Relaxed crystal structures

ClO2F (Cm), relaxed in HSE06+D3:
{"group": "Cm", "cell": {"a": 5.564, "b": 8.428, "c": 3.91, "beta": 128.34}, "sites": [["Cl", "2a", 0, 0, 0], ["F", "2a", 0.3785, 0, 0.2264], ["O", "4b", 0.9788, 0.1409, 0.1764]]}

IO2 (C2), relaxed in r2SCAN+rVV10:
{"group": "C2", "cell": {"a": 5.221, "b": 7.331, "c": 6.328, "beta": 111.49}, "sites": [["I", "2a", 0, 0, 0], ["I", "2b", 0, 0.8308, 0.5], ["O", "4c", 0.2174, 0.1814, 0.3569], ["O", "4c", 0.1416, 0.8149, 0.2312]]}

SbOF (P21/m), relaxed in r2SCAN+rVV10:
{"group": "P2_1/m", "cell": {"a": 5.524, "b": 4.043, "c": 4.724, "beta": 99.51}, "sites": [["Sb", "2e", 0.1836, 0.25, 0.8455], ["O", "2e", 0.8839, 0.25, 0.037], ["F", "2e", 0.4235, 0.25, 0.1975]]}

TeO2 (Ama2), relaxed in r2SCAN+rVV10:
{"group": "Ama2", "cell": {"a": 5.319, "b": 7.43, "c": 4.602}, "sites": [["Te", "4b", 0.25, 0.1398, 0.224], ["O", "4a", 0, 0, 0.0137], ["O", "4b", 0.25, 0.311, 0.9341]]}
